Relaxed surfaces of SrCa3Al2Ge2O12 (R3m)

Miller indices refer to the conventional cell with roughly a = 5.3 Å, c = 25.9 Å. A slab's termination, or an adsorbate's site, needn't be the most stable one. Unless it was free, the lattice is the bulk crystal's, which may come from another functional.

A (11-23) slab (10 Al, 15 Ca, 10 Ge, 60 O and 5 Sr atoms, net moment 7.3 μB), relaxed in r2SCAN+rVV10 with the first 44 atoms held:
100
Lattice="9.1496 0 0 1.5271 9.0277 0 0 0 29.3366" pbc="T T F"
O 2.284 0.389 12.142
O 6.862 0.383 12.14
O 3.05 4.903 12.136
Sr 7.623 4.901 12.139
Ge 9.155 7.737 12.457
Ca 9.165 1.545 12.777
O 4.546 1.557 12.754
O 5.305 6.072 12.77
O 9.936 6.074 12.778
Al 1.53 4.384 13.089
O 2.284 2.705 13.403
O 6.862 2.71 13.407
Ca 3.048 7.223 13.403
O 7.627 7.224 13.401
Ge 3.039 1.034 13.716
Ca 4.552 3.873 14.028
O 5.305 8.379 14.025
O 9.936 8.371 14.028
O 9.165 3.858 14.055
Al 6.089 6.708 14.348
O 1.523 0.518 14.663
Sr 6.096 0.517 14.666
O 2.284 5.032 14.67
O 6.862 5.026 14.667
Ge 7.628 3.353 14.984
O 3.778 1.687 15.297
O 8.409 1.689 15.305
O 4.546 6.2 15.281
Ca 9.165 6.188 15.304
Al 0.003 0 15.616
Ca 1.521 2.838 15.93
O 6.1 2.839 15.928
O 2.284 7.348 15.93
O 6.862 7.353 15.934
Ge 3.039 5.677 16.243
O 3.778 3.995 16.553
O 8.409 3.986 16.555
Ca 4.552 8.516 16.555
O 9.165 8.501 16.582
Al 4.562 2.324 16.875
O 0.757 0.648 17.197
O 5.335 0.642 17.194
O 1.523 5.161 17.19
Sr 6.096 5.16 17.193
O 5.125 1.643 7.785
O 8.375 7.126 7.982
Ge 4.406 0.599 8.935
O 0.345 1.87 9.112
Ca 5.63 3.453 9.149
Sr 7.626 0.201 9.285
O 2.032 7.924 9.319
O 6.62 8.064 9.266
O 8.692 4.876 9.363
Al 7.564 6.451 9.414
O 2.767 0.614 9.53
Ge 8.964 3.239 9.94
O 3.541 4.568 9.856
O 6.152 5.546 10.049
Ca 1.568 5.933 10.34
O 5.117 1.492 10.354
Al 3.205 8.607 10.528
O 7.419 2.686 10.656
O 4.01 7.093 10.937
O 8.449 7.058 10.864
Ca 3.034 2.533 11.096
Ge 4.633 5.417 11.148
O 0.814 3.572 11.408
O 1.575 8.369 11.471
O 5.249 3.734 11.636
Ca 6.156 8.263 11.698
Al 6.083 2.062 11.851
Ge 7.605 8.024 17.469
Ca 7.799 1.823 17.551
O 3.036 1.7 17.76
O 8.385 6.356 17.868
Al 9.202 4.675 18.111
O 3.735 6.161 18.084
O 0.798 2.982 18.323
Ca 1.514 7.392 18.276
O 6.11 7.445 18.503
O 5.166 2.99 18.582
Ge 1.508 1.3 18.785
Ca 2.911 4.05 18.808
O 3.615 8.567 19.123
O 7.724 4.021 19.248
O 8.307 8.623 19.299
Al 4.616 7.03 19.357
O 9.943 5.303 19.747
Sr 4.328 0.759 19.783
O 9.001 1.131 19.812
Ge 6.148 3.604 19.885
Ca 7.778 6.433 20.085
O 2.343 2.171 20.222
O 5.497 5.188 20.234
Al 7.49 0.671 20.453
Ca 9.583 3.26 20.632
O 6.476 2.121 20.831
O 4.909 7.661 20.989
O 8.566 7.6 22.044
O 9.05 8.836 22.077

A (10-17) slab (8 Al, 12 Ca, 8 Ge, 48 O and 4 Sr atoms, net moment 7.4 μB), relaxed in r2SCAN+rVV10 with the first 26 atoms held:
80
Lattice="5.2862 0 0 -2.6431 13.7297 0 0 0 26.9043" pbc="T T F"
Al 0 2.037 11.622
O 1.336 0.771 11.963
O 3.95 0.771 11.963
O 0 7.6 12.005
Ca 2.643 7.613 12.004
Ge 0 13.225 12.341
Ca 0 5.084 12.707
O 2.643 5.082 12.704
O -1.319 11.953 12.705
O 1.319 11.953 12.705
Al 2.643 10.673 13.073
O 0 2.571 13.416
Ca 2.643 2.555 13.41
O -1.33 9.391 13.452
O 1.33 9.391 13.452
Ge 0 8.131 13.791
Sr 0 0 14.145
O 2.643 0 14.139
O -1.318 6.867 14.145
O 1.318 6.867 14.145
Al 2.643 5.599 14.498
O 1.307 4.332 14.839
O 3.979 4.332 14.839
Ca 0 11.175 14.88
O 2.643 11.162 14.881
Ge 0 3.057 15.217
O -0.256 2.186 7.372
Ge 0.057 0.703 8.163
O -1.016 13.666 8.195
O 1.502 13.185 8.438
O -0.136 6.185 8.519
Sr 2.633 6.468 8.463
Al -0.044 12.247 8.821
O 1.269 10.808 8.877
Ca -0.021 3.849 9.102
O 2.529 4.045 9.099
O -1.406 11.003 9.054
O 1.323 8.446 9.548
Ge 2.686 9.724 9.543
O 0.075 1.45 9.83
O -1.427 8.332 9.754
Ca 2.632 1.514 9.965
Al 0.017 7.148 10.151
O 4.092 5.748 10.529
O -0.001 12.722 10.546
O 1.469 6.016 10.621
Ca 2.624 12.698 10.71
Ge 2.61 4.536 10.879
O 3.877 3.219 11.23
O 1.221 3.374 11.263
Sr -0.016 10.155 11.269
O 2.582 10.18 11.263
Ca 2.654 8.655 15.474
O 1.339 1.826 15.606
O -0.03 8.516 15.665
O 4.01 1.806 15.767
Al 2.659 0.534 15.9
Ca -0.01 6.154 16.085
O 2.619 6.156 16.301
O 1.305 12.936 16.305
O -1.299 12.985 16.319
Ge 2.625 11.691 16.676
O 0.112 3.729 17.014
O -1.349 10.398 16.979
O 1.27 10.376 17.018
Sr 2.691 3.543 17.07
Al -0.044 9.059 17.447
Ca 0.012 0.874 17.658
O 2.401 0.762 17.805
O 1.321 7.859 17.949
Ge 2.631 6.587 18.037
O -1.478 8.022 18.048
Ca -0.029 12.169 18.192
O 4.008 5.508 18.478
O 2.644 12.19 18.47
Al 0.048 4.468 18.648
O 1.542 5.307 18.762
Ca 2.571 9.793 18.877
O -0.272 2.781 19.063
O 0.225 10.035 19.081
